Relaxed structures from a DFT study of cyclo[CH(SiI2)CHCHCHCH] adsorbed on Si-terminated C49-TiSi2(021) (axes a < c < b)

They can include metastable forms and reference structures, such as a clean host or a free molecule. Learned potentials proposed many of the starting structures, and made any amorphous part.

A slab (C5H5I2Si61Ti30), relaxed in rev-vdW-DF2 with the first 50 atoms held:
103
Lattice="11.7086 0 0 -1.6479 11.592 0 0 0 25" pbc="T T F"
Si 1.822 2.099 6
Si 10.859 4.418 6
Si 8.188 6.736 6
Si 5.517 9.055 6
Si 2.845 11.373 6
Si 8.806 2.053 6.371
Si 6.135 4.371 6.371
Si 3.464 6.689 6.371
Si 0.793 9.008 6.371
Si 9.83 11.326 6.371
Ti 7.108 0.096 7.026
Ti 4.437 2.414 7.026
Ti 1.766 4.732 7.026
Ti -0.906 7.051 7.026
Ti 8.132 9.369 7.026
Ti 11.299 2.226 7.299
Ti 8.627 4.544 7.299
Ti 5.956 6.863 7.299
Ti 3.285 9.181 7.299
Ti 0.614 11.499 7.299
Si 9.6 0.269 7.954
Si 6.929 2.587 7.954
Si 4.258 4.906 7.954
Si 1.586 7.224 7.954
Si -1.085 9.543 7.954
Si 4.876 0.222 8.325
Si 2.205 2.541 8.325
Si -0.466 4.859 8.325
Si 8.571 7.177 8.325
Si 5.9 9.496 8.325
Si 0.732 0.844 9.162
Si 9.77 3.162 9.162
Si 7.098 5.481 9.162
Si 4.427 7.799 9.162
Si 1.756 10.117 9.162
Si 7.717 0.797 9.533
Si 5.045 3.115 9.533
Si 2.374 5.434 9.533
Si -0.297 7.752 9.533
Si 8.74 10.07 9.533
Ti 3.347 1.158 10.188
Ti 0.676 3.477 10.188
Ti 9.713 5.795 10.188
Ti 7.042 8.114 10.188
Ti 4.371 10.432 10.188
Ti 10.209 0.97 10.46
Ti 7.538 3.289 10.46
Ti 4.866 5.607 10.46
Ti 2.195 7.926 10.46
Ti -0.476 10.244 10.46
Si 5.844 1.34 11.124
Si 3.17 3.668 11.127
Si 0.515 5.98 11.145
Si 6.863 10.618 11.14
Si 9.544 8.289 11.156
Si 1.151 1.326 11.512
Si 10.187 3.632 11.503
Si 7.497 5.917 11.473
Si 4.804 8.248 11.478
Si 2.154 10.592 11.505
Si 8.709 1.936 12.311
Si 6.028 4.239 12.306
Si 0.681 8.882 12.316
Si 9.745 11.218 12.316
Si 3.377 6.587 12.373
Si 3.919 1.854 12.772
Si 1.262 4.142 12.82
Si 10.352 6.442 12.854
Si 7.628 8.803 12.859
Si 4.925 11.117 12.866
Ti 5.911 6.78 13.237
Ti 11.253 2.176 13.325
Ti 8.585 4.46 13.3
Ti 3.203 9.133 13.29
Ti 0.57 11.45 13.345
Ti 6.452 2.056 13.604
Ti 3.786 4.386 13.604
Ti 10.161 9.015 13.617
Ti 7.503 11.346 13.571
Ti 1.184 6.676 13.661
Si 8.381 6.944 14.212
Si 4.71 0.191 14.329
Si 5.694 9.291 14.251
Si 2.151 2.446 14.363
Si -0.523 4.742 14.387
Si 8.882 2.15 14.627
Si 6.215 4.484 14.633
Si 0.888 9.094 14.627
Si 9.907 11.441 14.628
Si 3.716 6.768 14.813
C 5.721 9.433 16.218
Si 7.558 7.193 16.376
C 4.441 7.397 16.608
C 4.316 9.75 16.634
H 6.486 10.13 16.587
H 3.932 10.766 16.724
C 5.873 7.995 16.776
C 3.617 8.613 16.876
H 2.567 8.569 17.166
H 4.257 6.543 17.277
I 7.566 5.024 17.634
I 9.182 8.705 17.595
H 5.984 8.114 17.879

A slab (C5H5I2Si61Ti30), relaxed in rev-vdW-DF2 with the first 50 atoms held:
103
Lattice="11.7086 0 0 -1.6479 11.592 0 0 0 25" pbc="T T F"
Si 1.822 2.099 6
Si 10.859 4.418 6
Si 8.188 6.736 6
Si 5.517 9.055 6
Si 2.845 11.373 6
Si 8.806 2.053 6.371
Si 6.135 4.371 6.371
Si 3.464 6.689 6.371
Si 0.793 9.008 6.371
Si 9.83 11.326 6.371
Ti 7.108 0.096 7.026
Ti 4.437 2.414 7.026
Ti 1.766 4.732 7.026
Ti -0.906 7.051 7.026
Ti 8.132 9.369 7.026
Ti 11.299 2.226 7.299
Ti 8.627 4.544 7.299
Ti 5.956 6.863 7.299
Ti 3.285 9.181 7.299
Ti 0.614 11.499 7.299
Si 9.6 0.269 7.954
Si 6.929 2.587 7.954
Si 4.258 4.906 7.954
Si 1.586 7.224 7.954
Si -1.085 9.543 7.954
Si 4.876 0.222 8.325
Si 2.205 2.541 8.325
Si -0.466 4.859 8.325
Si 8.571 7.177 8.325
Si 5.9 9.496 8.325
Si 0.732 0.844 9.162
Si 9.77 3.162 9.162
Si 7.098 5.481 9.162
Si 4.427 7.799 9.162
Si 1.756 10.117 9.162
Si 7.717 0.797 9.533
Si 5.045 3.115 9.533
Si 2.374 5.434 9.533
Si -0.297 7.752 9.533
Si 8.74 10.07 9.533
Ti 3.347 1.158 10.188
Ti 0.676 3.477 10.188
Ti 9.713 5.795 10.188
Ti 7.042 8.114 10.188
Ti 4.371 10.432 10.188
Ti 10.209 0.97 10.46
Ti 7.538 3.289 10.46
Ti 4.866 5.607 10.46
Ti 2.195 7.926 10.46
Ti -0.476 10.244 10.46
Si 5.831 1.353 11.12
Si 3.165 3.648 11.133
Si 0.519 5.963 11.12
Si 9.556 8.286 11.1
Si 6.859 10.627 11.1
Si 1.125 1.296 11.528
Si 10.174 3.636 11.508
Si 7.468 5.919 11.494
Si 4.809 8.227 11.494
Si 2.168 10.585 11.508
Si 8.712 1.938 12.328
Si 6.014 4.236 12.309
Si 3.347 6.55 12.31
Si 0.693 8.898 12.329
Si 9.684 11.158 12.317
Si 7.637 8.798 12.683
Si 3.923 1.812 12.811
Si 1.242 4.139 12.811
Si 10.331 6.435 12.796
Si 4.918 11.135 12.795
Ti 11.243 2.172 13.341
Ti 8.575 4.489 13.328
Ti 3.239 9.122 13.329
Ti 0.567 11.437 13.344
Ti 5.895 6.795 13.433
Ti 6.467 2.045 13.607
Ti 3.778 4.352 13.599
Ti 1.114 6.69 13.608
Ti 10.166 8.966 13.633
Ti 7.448 11.326 13.633
Si 8.423 7.034 14.171
Si 5.782 9.334 14.169
Si 2.126 2.451 14.344
Si 4.788 0.129 14.379
Si -0.548 4.758 14.379
Si 8.908 2.182 14.646
Si 0.908 9.125 14.646
Si 9.905 11.412 14.62
Si 6.187 4.409 14.656
Si 3.495 6.747 14.657
C 8.827 8.267 15.741
C 9.437 9.694 15.711
C 6.947 9.91 15.738
C 8.282 10.706 15.713
Si 6.182 7.142 15.949
H 9.43 7.632 16.408
C 7.42 8.555 16.354
H 6.236 10.423 16.402
H 10.154 9.808 16.537
H 8.295 11.426 16.544
H 7.551 8.708 17.442
I 7.131 5.249 17.471
I 4.175 7.859 17.454

A slab (C5H5I2Si61Ti30), relaxed in rev-vdW-DF2 with the first 50 atoms held:
103
Lattice="11.7086 0 0 -1.6479 11.592 0 0 0 25" pbc="T T F"
Si 1.822 2.099 6
Si 10.859 4.418 6
Si 8.188 6.736 6
Si 5.517 9.055 6
Si 2.845 11.373 6
Si 8.806 2.053 6.371
Si 6.135 4.371 6.371
Si 3.464 6.689 6.371
Si 0.793 9.008 6.371
Si 9.83 11.326 6.371
Ti 7.108 0.096 7.026
Ti 4.437 2.414 7.026
Ti 1.766 4.732 7.026
Ti -0.906 7.051 7.026
Ti 8.132 9.369 7.026
Ti 11.299 2.226 7.299
Ti 8.627 4.544 7.299
Ti 5.956 6.863 7.299
Ti 3.285 9.181 7.299
Ti 0.614 11.499 7.299
Si 9.6 0.269 7.954
Si 6.929 2.587 7.954
Si 4.258 4.906 7.954
Si 1.586 7.224 7.954
Si -1.085 9.543 7.954
Si 4.876 0.222 8.325
Si 2.205 2.541 8.325
Si -0.466 4.859 8.325
Si 8.571 7.177 8.325
Si 5.9 9.496 8.325
Si 0.732 0.844 9.162
Si 9.77 3.162 9.162
Si 7.098 5.481 9.162
Si 4.427 7.799 9.162
Si 1.756 10.117 9.162
Si 7.717 0.797 9.533
Si 5.045 3.115 9.533
Si 2.374 5.434 9.533
Si -0.297 7.752 9.533
Si 8.74 10.07 9.533
Ti 3.347 1.158 10.188
Ti 0.676 3.477 10.188
Ti 9.713 5.795 10.188
Ti 7.042 8.114 10.188
Ti 4.371 10.432 10.188
Ti 10.209 0.97 10.46
Ti 7.538 3.289 10.46
Ti 4.866 5.607 10.46
Ti 2.195 7.926 10.46
Ti -0.476 10.244 10.46
Si 5.857 1.342 11.147
Si 9.544 8.294 11.149
Si 6.865 10.605 11.119
Si 3.176 3.65 11.169
Si 0.494 5.986 11.181
Si 1.142 1.298 11.464
Si 10.153 3.628 11.473
Si 7.509 5.937 11.504
Si 4.834 8.259 11.508
Si 2.163 10.576 11.492
Si 6.024 4.239 12.33
Si 3.348 6.561 12.331
Si 0.671 8.877 12.307
Si 9.733 11.225 12.331
Si 8.719 1.945 12.353
Si 7.617 8.773 12.804
Si 4.948 11.092 12.796
Si 3.974 1.813 12.873
Si 1.25 4.165 12.851
Si 10.285 6.497 12.91
Ti 11.264 2.175 13.177
Ti 0.575 11.431 13.247
Ti 8.571 4.489 13.312
Ti 5.921 6.786 13.317
Ti 3.229 9.124 13.32
Ti 7.466 11.304 13.533
Ti 10.133 9.065 13.639
Ti 6.529 2.028 13.658
Ti 3.74 4.38 13.694
Ti 1.118 6.734 13.699
Si 2.046 2.29 14.27
Si -0.637 4.608 14.292
Si 5.817 9.404 14.348
Si 4.826 0.086 14.372
Si 8.455 7.104 14.385
Si 6.231 4.447 14.637
Si 3.652 6.872 14.63
Si 0.87 9.217 14.597
Si 9.068 2.061 14.745
Si 9.787 11.499 14.712
Si 2.473 4.561 16.02
C -0.037 1.297 16.094
C 1.298 2.075 16.076
C 10.541 2.386 16.086
C -0.45 3.771 16.065
C 0.974 3.476 16.583
H 2.079 1.578 16.674
H 10.744 4.479 16.734
I 1.104 6.756 16.776
H -0.103 0.723 17.037
H 9.97 2.301 17.029
H 0.962 3.508 17.691
I 4.088 4.242 17.95

A slab (C5H5I2Si61Ti30), relaxed in rev-vdW-DF2 with the first 50 atoms held:
103
Lattice="11.7086 0 0 -1.6479 11.592 0 0 0 25" pbc="T T F"
Si 1.822 2.099 6
Si 10.859 4.418 6
Si 8.188 6.736 6
Si 5.517 9.055 6
Si 2.845 11.373 6
Si 8.806 2.053 6.371
Si 6.135 4.371 6.371
Si 3.464 6.689 6.371
Si 0.793 9.008 6.371
Si 9.83 11.326 6.371
Ti 7.108 0.096 7.026
Ti 4.437 2.414 7.026
Ti 1.766 4.732 7.026
Ti -0.906 7.051 7.026
Ti 8.132 9.369 7.026
Ti 11.299 2.226 7.299
Ti 8.627 4.544 7.299
Ti 5.956 6.863 7.299
Ti 3.285 9.181 7.299
Ti 0.614 11.499 7.299
Si 9.6 0.269 7.954
Si 6.929 2.587 7.954
Si 4.258 4.906 7.954
Si 1.586 7.224 7.954
Si -1.085 9.543 7.954
Si 4.876 0.222 8.325
Si 2.205 2.541 8.325
Si -0.466 4.859 8.325
Si 8.571 7.177 8.325
Si 5.9 9.496 8.325
Si 0.732 0.844 9.162
Si 9.77 3.162 9.162
Si 7.098 5.481 9.162
Si 4.427 7.799 9.162
Si 1.756 10.117 9.162
Si 7.717 0.797 9.533
Si 5.045 3.115 9.533
Si 2.374 5.434 9.533
Si -0.297 7.752 9.533
Si 8.74 10.07 9.533
Ti 3.347 1.158 10.188
Ti 0.676 3.477 10.188
Ti 9.713 5.795 10.188
Ti 7.042 8.114 10.188
Ti 4.371 10.432 10.188
Ti 10.209 0.97 10.46
Ti 7.538 3.289 10.46
Ti 4.866 5.607 10.46
Ti 2.195 7.926 10.46
Ti -0.476 10.244 10.46
Si 5.852 1.338 11.15
Si 3.163 3.666 11.138
Si 0.503 5.973 11.131
Si 9.532 8.298 11.125
Si 6.876 10.613 11.135
Si 1.116 1.291 11.482
Si 10.17 3.634 11.503
Si 7.514 5.963 11.508
Si 4.841 8.267 11.502
Si 2.141 10.553 11.477
Si 8.697 1.938 12.316
Si 6.048 4.267 12.314
Si 3.369 6.57 12.312
Si 0.687 8.877 12.322
Si 9.72 11.205 12.321
Si 3.952 1.854 12.812
Si 10.283 6.489 12.764
Si 7.624 8.782 12.814
Si 4.997 11.085 12.849
Si 1.247 4.15 12.88
Ti 11.228 2.169 13.305
Ti 8.582 4.5 13.338
Ti 5.913 6.817 13.331
Ti 3.245 9.097 13.302
Ti 0.545 11.43 13.303
Ti 6.476 2.072 13.618
Ti 3.809 4.379 13.573
Ti 1.116 6.688 13.615
Ti 10.158 9.001 13.602
Ti 7.505 11.332 13.637
Si 4.681 0.002 14.189
Si 2.038 2.298 14.28
Si -0.63 4.824 14.324
Si 8.502 7.08 14.356
Si 5.841 9.379 14.383
Si 8.916 2.165 14.622
Si 6.213 4.497 14.626
Si 3.545 6.786 14.626
Si 0.891 9.118 14.641
Si 9.975 11.417 14.645
C 2.421 2.686 16.242
Si 4.39 0.435 16.444
H 3.076 3.556 16.369
H 0.446 3.771 16.458
C 0.998 2.838 16.559
C 2.837 1.406 16.999
C 0.496 1.623 17.062
C 1.526 0.709 17.213
H 11.156 1.431 17.289
I 6.29 1.808 17.372
H -0.212 11.294 17.619
I 2.701 9.897 17.748
H 3.175 1.746 18.009

A slab (C5H5I2Si61Ti30), relaxed in rev-vdW-DF2 with the first 50 atoms held:
103
Lattice="11.7086 0 0 -1.6479 11.592 0 0 0 25" pbc="T T F"
Si 1.822 2.099 6
Si 10.859 4.418 6
Si 8.188 6.736 6
Si 5.517 9.055 6
Si 2.845 11.373 6
Si 8.806 2.053 6.371
Si 6.135 4.371 6.371
Si 3.464 6.689 6.371
Si 0.793 9.008 6.371
Si 9.83 11.326 6.371
Ti 7.108 0.096 7.026
Ti 4.437 2.414 7.026
Ti 1.766 4.732 7.026
Ti -0.906 7.051 7.026
Ti 8.132 9.369 7.026
Ti 11.299 2.226 7.299
Ti 8.627 4.544 7.299
Ti 5.956 6.863 7.299
Ti 3.285 9.181 7.299
Ti 0.614 11.499 7.299
Si 9.6 0.269 7.954
Si 6.929 2.587 7.954
Si 4.258 4.906 7.954
Si 1.586 7.224 7.954
Si -1.085 9.543 7.954
Si 4.876 0.222 8.325
Si 2.205 2.541 8.325
Si -0.466 4.859 8.325
Si 8.571 7.177 8.325
Si 5.9 9.496 8.325
Si 0.732 0.844 9.162
Si 9.77 3.162 9.162
Si 7.098 5.481 9.162
Si 4.427 7.799 9.162
Si 1.756 10.117 9.162
Si 7.717 0.797 9.533
Si 5.045 3.115 9.533
Si 2.374 5.434 9.533
Si -0.297 7.752 9.533
Si 8.74 10.07 9.533
Ti 3.347 1.158 10.188
Ti 0.676 3.477 10.188
Ti 9.713 5.795 10.188
Ti 7.042 8.114 10.188
Ti 4.371 10.432 10.188
Ti 10.209 0.97 10.46
Ti 7.538 3.289 10.46
Ti 4.866 5.607 10.46
Ti 2.195 7.926 10.46
Ti -0.476 10.244 10.46
Si 5.853 1.331 11.135
Si 3.173 3.655 11.124
Si 0.483 5.989 11.087
Si 9.537 8.316 11.122
Si 6.868 10.607 11.135
Si 1.091 1.309 11.507
Si 10.166 3.592 11.51
Si 7.498 5.945 11.515
Si 4.868 8.217 11.466
Si 2.156 10.607 11.486
Si 8.696 1.925 12.328
Si 6.03 4.261 12.34
Si 3.324 6.581 12.347
Si 9.734 11.172 12.329
Si 0.759 8.973 12.46
Si 10.233 6.485 12.697
Si 3.971 1.822 12.789
Si 1.243 4.165 12.777
Si 7.642 8.776 12.794
Si 4.975 11.115 12.8
Ti 3.388 9.13 13.178
Ti 8.568 4.478 13.347
Ti 0.554 11.525 13.34
Ti 5.888 6.825 13.366
Ti 11.256 2.18 13.47
Ti 0.988 6.716 13.503
Ti 6.457 2.046 13.636
Ti 3.764 4.416 13.596
Ti 10.214 8.907 13.628
Ti 7.502 11.319 13.614
Si -0.634 4.812 14.211
Si 2.143 2.405 14.271
Si 8.43 7.043 14.32
Si 5.849 9.397 14.325
Si 4.774 0.054 14.417
Si 9.934 11.32 14.648
Si 8.847 2.122 14.655
Si 6.201 4.465 14.661
Si 3.462 6.929 14.735
Si 1.59 9.653 14.79
C 0.077 7.623 15.336
H -0.928 8.046 15.582
C 0.121 6.128 15.655
Si 2.656 4.552 15.841
C 1.203 8.312 16.12
H -0.766 5.864 16.259
C 2.241 7.188 16.334
I 0.018 2.636 16.465
C 1.413 5.877 16.477
H 0.866 8.721 17.091
H 2.888 7.364 17.207
H 1.161 5.671 17.531
I 3.922 3.933 17.911
